Relaxed structures: Cu(001) on BaSO4(001) (baryte structure)

The metal film is strained to fit the substrate, and the learned potential PET-MAD placed it. DFT then relaxed the substrate's upper half and the film's two nearest planes, with the rest of the film rigid.

The substrate's slab alone (16 Ba, 64 O and 16 S atoms), relaxed in r2SCAN+rVV10:
96
Lattice="-8.8478 5.4079 0 -8.8478 -5.4079 0 0 0 31.99" pbc="T T F"
O -7.122 -4.297 5.5
O -7.122 1.111 5.5
O -9.556 -4.53 5.826
O -9.556 0.878 5.826
S -8.257 -4.295 6.445
O -12.533 -2.902 6.386
Ba -14.875 -1.533 6.413
Ba -6.027 -1.533 6.413
S -8.257 1.113 6.445
O -12.533 2.506 6.386
O -12.686 0.068 6.521
O -3.839 0.068 6.521
O -8.248 -2.985 7.187
O -8.248 2.423 7.187
S -12.711 1.338 7.285
S -3.863 1.338 7.285
Ba -10.505 -1.332 7.543
O -16.868 0.027 7.463
O -8.02 0.027 7.463
Ba -10.506 4.075 7.543
O -14.021 1.474 7.966
O -5.173 1.474 7.966
O -11.592 1.321 8.265
O -2.744 1.321 8.265
O -14.942 -1.347 9.077
O -6.094 -1.347 9.077
O -12.517 -1.388 9.445
O -3.669 -1.388 9.445
Ba -7.23 -4.077 9.808
Ba -7.23 1.331 9.808
O -9.555 -2.539 10
O -9.586 -0.136 10.01
O -0.738 -0.136 10.01
O -9.555 2.869 10
S -13.844 -1.364 10.074
S -4.996 -1.364 10.074
O -5.162 -2.562 10.94
S -9.422 -1.339 10.877
O -13.977 -0.153 10.929
O -5.129 -0.153 10.929
O -5.162 2.846 10.94
S -9.422 4.069 10.877
Ba -11.646 1.37 11.076
Ba -2.798 1.37 11.076
O -8.092 -1.325 11.498
O -8.092 4.083 11.498
O -10.514 -1.352 11.875
O -10.514 4.056 11.875
O -7.193 -4.044 12.618
O -7.195 1.364 12.614
O -9.617 -4.058 12.978
O -9.62 1.35 12.973
Ba -14.918 -1.343 13.408
Ba -6.07 -1.348 13.408
O -12.572 -2.836 13.543
O -3.733 0.163 13.544
S -8.291 -4.048 13.608
O -12.579 0.164 13.553
S -8.295 1.36 13.603
O -12.57 2.572 13.553
S -12.716 1.368 14.415
S -3.874 1.368 14.404
O -8.154 -2.844 14.478
O -16.99 0.161 14.484
O -8.147 0.161 14.48
O -8.159 2.563 14.475
Ba -10.492 -1.336 14.678
Ba -10.492 4.078 14.679
O -5.196 1.374 15.045
O -14.031 1.374 15.067
O -11.602 1.364 15.398
O -2.771 1.364 15.395
O -15.001 -1.329 16.217
O -6.152 -1.339 16.217
O -12.567 -1.354 16.515
O -3.718 -1.356 16.516
Ba -7.226 1.362 16.926
Ba -7.248 -4.043 16.963
O -9.639 -2.538 17.111
O -0.813 -0.106 17.098
S -13.882 -1.332 17.197
S -5.033 -1.342 17.198
O -9.594 -0.115 17.166
O -9.567 2.883 17.181
O -5.145 -2.557 18.041
S -9.484 -1.349 18.026
O -13.973 -0.104 18.022
O -5.133 -0.112 18.023
O -5.155 2.86 18.04
S -9.482 4.127 18.027
Ba -11.713 1.389 18.056
Ba -2.887 1.391 18.06
O -8.172 -1.397 18.652
O -8.171 4.215 18.651
O -10.621 -1.347 18.972
O -10.616 4.114 18.974

The substrate's slab alone (16 Ba, 64 O and 16 S atoms), relaxed in r2SCAN+rVV10:
96
Lattice="-8.8478 5.4079 0 -8.8478 -5.4079 0 0 0 31.99" pbc="T T F"
O -7.122 -4.297 5.5
O -7.122 1.111 5.5
O -9.556 -4.53 5.826
O -9.556 0.878 5.826
S -8.257 -4.295 6.445
O -12.533 -2.902 6.386
Ba -14.875 -1.533 6.413
Ba -6.027 -1.533 6.413
S -8.257 1.113 6.445
O -12.533 2.506 6.386
O -12.686 0.068 6.521
O -3.839 0.068 6.521
O -8.248 -2.985 7.187
O -8.248 2.423 7.187
S -12.711 1.338 7.285
S -3.863 1.338 7.285
Ba -10.505 -1.332 7.543
O -16.868 0.027 7.463
O -8.02 0.027 7.463
Ba -10.506 4.075 7.543
O -14.021 1.474 7.966
O -5.173 1.474 7.966
O -11.592 1.321 8.265
O -2.744 1.321 8.265
O -14.942 -1.347 9.077
O -6.094 -1.347 9.077
O -12.517 -1.388 9.445
O -3.669 -1.388 9.445
Ba -7.23 -4.077 9.808
Ba -7.23 1.331 9.808
O -9.555 -2.539 10
O -9.586 -0.136 10.01
O -0.738 -0.136 10.01
O -9.555 2.869 10
S -13.844 -1.364 10.074
S -4.996 -1.364 10.074
O -5.162 -2.562 10.94
S -9.422 -1.339 10.877
O -13.977 -0.153 10.929
O -5.129 -0.153 10.929
O -5.162 2.846 10.94
S -9.422 4.069 10.877
Ba -11.646 1.37 11.076
Ba -2.798 1.37 11.076
O -8.092 -1.325 11.498
O -8.092 4.083 11.498
O -10.514 -1.352 11.875
O -10.514 4.056 11.875
O -7.182 -4.056 12.606
O -7.182 1.352 12.606
O -9.605 -4.082 12.979
O -9.605 1.326 12.979
Ba -14.901 -1.364 13.403
Ba -6.053 -1.364 13.403
O -12.537 -2.839 13.538
O -12.537 2.568 13.538
S -8.276 -4.066 13.602
O -12.571 0.159 13.551
O -3.723 0.159 13.551
S -8.276 1.341 13.602
S -12.704 1.371 14.405
S -3.856 1.371 14.405
O -8.145 -2.864 14.477
O -16.961 0.141 14.473
O -8.114 0.141 14.473
O -8.145 2.544 14.477
Ba -10.469 -1.325 14.673
Ba -10.469 4.083 14.673
O -14.03 1.397 15.034
O -5.182 1.397 15.034
O -11.606 1.354 15.402
O -2.758 1.354 15.402
O -14.957 -1.314 16.214
O -6.11 -1.314 16.214
O -12.529 -1.464 16.513
O -3.682 -1.464 16.513
Ba -7.196 -4.066 16.936
Ba -7.196 1.342 16.936
O -9.681 -0.014 17.023
O -0.833 -0.014 17.023
S -13.839 -1.329 17.193
S -4.991 -1.329 17.193
O -9.464 -2.415 17.27
O -9.464 2.993 17.27
S -9.445 -1.113 18.027
O -13.864 -0.058 17.956
O -5.016 -0.058 17.956
S -9.444 4.295 18.027
O -5.168 -2.496 18.093
Ba -11.676 1.541 18.065
Ba -2.829 1.541 18.065
O -5.168 2.912 18.093
O -8.141 -0.896 18.643
O -8.141 4.512 18.643
O -10.575 -1.116 18.977
O -10.575 4.291 18.977

The strained film alone (60 Cu atoms), relaxed in r2SCAN+rVV10:
60
Lattice="-8.8478 5.4079 0 -8.8478 -5.4079 0 0 0 31.99" pbc="T T F"
Cu -9.964 -4.144 21.167
Cu -11.733 -2.341 21.167
Cu -8.194 -2.341 21.167
Cu -4.655 -2.341 21.167
Cu -13.503 -0.538 21.167
Cu -9.964 -0.538 21.167
Cu -6.424 -0.538 21.167
Cu -2.885 -0.538 21.167
Cu -15.272 1.264 21.167
Cu -11.733 1.264 21.167
Cu -8.194 1.264 21.167
Cu -4.655 1.264 21.167
Cu -9.964 3.067 21.167
Cu -6.424 3.067 21.167
Cu -8.194 4.87 21.167
Cu -8.194 -4.144 22.896
Cu -13.503 -2.341 22.896
Cu -9.964 -2.341 22.896
Cu -6.424 -2.341 22.896
Cu -15.272 -0.538 22.896
Cu -11.733 -0.538 22.896
Cu -8.194 -0.538 22.896
Cu -4.655 -0.538 22.896
Cu -1.116 -0.538 22.896
Cu -13.503 1.264 22.896
Cu -9.964 1.264 22.896
Cu -6.424 1.264 22.896
Cu -2.885 1.264 22.896
Cu -11.733 3.067 22.896
Cu -8.194 3.067 22.896
Cu -9.963 -4.143 24.678
Cu -11.732 -2.341 24.678
Cu -8.193 -2.341 24.678
Cu -4.654 -2.341 24.678
Cu -13.502 -0.538 24.678
Cu -9.963 -0.538 24.678
Cu -6.424 -0.538 24.678
Cu -2.885 -0.538 24.678
Cu -15.272 1.265 24.678
Cu -11.732 1.265 24.678
Cu -8.193 1.265 24.678
Cu -4.654 1.265 24.678
Cu -9.963 3.067 24.678
Cu -6.424 3.067 24.678
Cu -8.193 4.87 24.678
Cu -8.193 -4.143 26.458
Cu -13.502 -2.341 26.458
Cu -9.963 -2.341 26.458
Cu -6.424 -2.341 26.458
Cu -15.272 -0.538 26.458
Cu -11.732 -0.538 26.458
Cu -8.193 -0.538 26.458
Cu -4.654 -0.538 26.458
Cu -1.115 -0.538 26.458
Cu -13.502 1.265 26.458
Cu -9.963 1.265 26.458
Cu -6.424 1.265 26.458
Cu -2.885 1.265 26.458
Cu -11.732 3.067 26.458
Cu -8.193 3.067 26.458
